Relaxed point defects in CdOFH (P212121)

Each is one defect in a periodic cell, named by the atoms that it adds and removes. Nearby atoms may have rearranged, and its site needn't be the most stable one. Unless it was free, the lattice is the bulk crystal's, which may come from another functional.

One F vacancy (Cd40F39H40O40, charge -1), relaxed in r2SCAN:
159
Lattice="-9.6305 5.5566 6.8552 -9.6305 5.5566 -6.8552 -4.8152 -11.1133 6.8552" pbc="T T T"
Cd -10.887 2.724 -4.283
F -9.722 4.749 -4.294
O -11.967 6.243 -4.264
H -11.182 5.653 -4.241
O -9.549 2.12 -2.6
O -4.756 2.111 -2.609
H -13.602 2.698 -2.626
H -8.777 2.726 -2.625
F -12.17 3.634 -2.559
F -7.349 3.667 -2.58
Cd -13.328 5.645 -2.578
O -14.381 7.652 -2.598
Cd -10.77 -2.687 -0.864
O -14.519 -0.672 -0.857
F -7.062 0.836 -0.855
F -2.262 0.845 -0.862
F -11.916 0.881 -0.866
Cd -5.972 2.828 -0.86
Cd -15.566 2.867 -0.854
Cd -10.727 2.886 -0.86
O -9.663 4.904 -0.893
H -15.324 5.469 -0.85
H -10.447 5.493 -0.868
F -16.78 6.377 -0.947
F -11.903 6.405 -0.871
Cd -15.617 8.388 -0.885
O -9.715 -0.678 -0.826
O -4.892 -0.658 -0.827
H -10.493 -0.08 -0.829
H -5.69 -0.074 -0.78
O -14.528 4.892 -0.841
F -9.503 -3.681 0.817
H -8.041 -2.77 0.78
O -12.1 -2.052 0.823
O -7.312 -2.117 0.837
O -2.456 -2.077 0.84
Cd -13.183 -0.082 0.848
H -8.061 2.812 0.806
H -17.692 2.881 0.812
H -12.862 2.882 0.8
O -7.312 3.449 0.829
O -16.911 3.474 0.841
O -12.093 3.491 0.826
Cd -17.972 5.494 0.85
F -14.326 7.5 0.85
H -17.713 8.475 0.812
O -16.915 9.047 0.824
Cd -13.081 -5.57 0.897
F -14.313 -3.608 0.867
H -12.84 -2.692 0.893
Cd -3.548 -0.077 0.863
F -14.3 1.949 0.871
F -9.526 1.927 0.865
F -4.643 1.963 0.862
Cd -13.184 5.484 0.853
F -19.115 7.52 0.871
Cd -8.822 -0.356 1.257
Cd -10.631 -2.454 2.546
F -9.778 -6.384 2.556
H -6.378 -5.482 2.619
H -11.123 -5.22 2.605
O -7.159 -4.889 2.591
O -11.916 -4.646 2.582
Cd -15.721 -2.859 2.567
Cd -6.108 -2.866 2.564
F -4.938 -0.863 2.558
F -14.593 -0.82 2.569
H -16.022 0.093 2.615
H -11.227 0.114 2.637
H -6.434 0.072 2.56
O -16.8 0.692 2.591
O -12 0.718 2.601
O -7.187 0.698 2.566
Cd -15.728 2.7 2.573
Cd -10.896 2.719 2.565
Cd -6.111 2.656 2.552
F -19.379 4.732 2.59
F -14.587 4.723 2.562
F -9.785 4.747 2.565
H -16.017 5.666 2.621
H -11.22 5.656 2.617
O -16.797 6.262 2.598
O -11.999 6.254 2.592
Cd -15.732 8.275 2.56
Cd -8.685 -0.03 4.145
H -8.792 -8.405 4.231
Cd -13.234 -5.394 4.25
H -18.425 -2.854 4.24
H -13.591 -2.824 4.216
H -8.773 2.642 4.247
H -18.425 2.695 4.233
F -7.354 -7.492 4.289
Cd -8.515 -5.483 4.286
Cd -3.672 -5.456 4.283
O -9.543 -3.47 4.297
O -4.749 -3.458 4.257
O -14.369 -3.424 4.26
H -8.735 -2.912 4.337
F -7.338 -1.962 4.323
F -16.984 -1.928 4.289
F -12.172 -1.888 4.303
Cd -18.143 0.086 4.287
Cd -13.337 0.106 4.308
O -19.202 2.094 4.255
O -14.392 2.117 4.279
O -9.587 2.092 4.272
H -13.609 2.711 4.252
F -21.818 3.623 4.277
F -16.996 3.617 4.282
F -12.176 3.643 4.296
F -7.373 3.622 4.274
Cd -13.335 5.659 4.298
Cd -18.094 5.666 4.361
Cd -5.936 -8.245 5.996
O -9.696 -6.273 6.024
H -10.471 -5.67 6.049
H -5.673 -5.637 6.019
F -11.883 -4.716 6.019
F -7.09 -4.713 5.997
Cd -15.57 -2.689 5.992
Cd -10.775 -2.69 5.987
O -19.326 -0.721 6.005
O -14.515 -0.674 6.044
H -20.095 -0.112 6.035
F -21.511 0.844 5.959
F -16.716 0.84 5.989
F -11.908 0.873 6
Cd -15.593 2.898 6.008
Cd -10.742 2.897 5.999
O -9.716 -0.68 6.05
H -15.295 -0.076 6.07
H -10.49 -0.076 6.079
O -9.651 4.898 6.067
H -10.43 5.493 6.098
H -8.054 -8.233 7.665
O -7.272 -7.637 7.691
Cd -13.174 -5.662 7.706
Cd -8.367 -5.644 7.715
F -14.31 -3.626 7.717
F -9.49 -3.617 7.721
H -17.7 -2.701 7.657
H -12.886 -2.687 7.677
O -16.918 -2.108 7.687
O -12.107 -2.089 7.695
Cd -17.989 -0.105 7.709
Cd -13.153 -0.071 7.724
F -14.294 1.947 7.721
H -12.863 2.878 7.672
F -9.779 -6.41 9.418
O -11.983 -4.866 9.438
Cd -15.722 -2.865 9.42
Cd -10.9 -2.851 9.417
F -14.57 -0.848 9.418
H -11.208 -5.468 9.467
H -11.168 0.11 9.481
O -11.953 0.703 9.45
Cd -13.317 -5.473 11.146
O -14.384 -3.463 11.114
H -13.605 -2.865 11.085
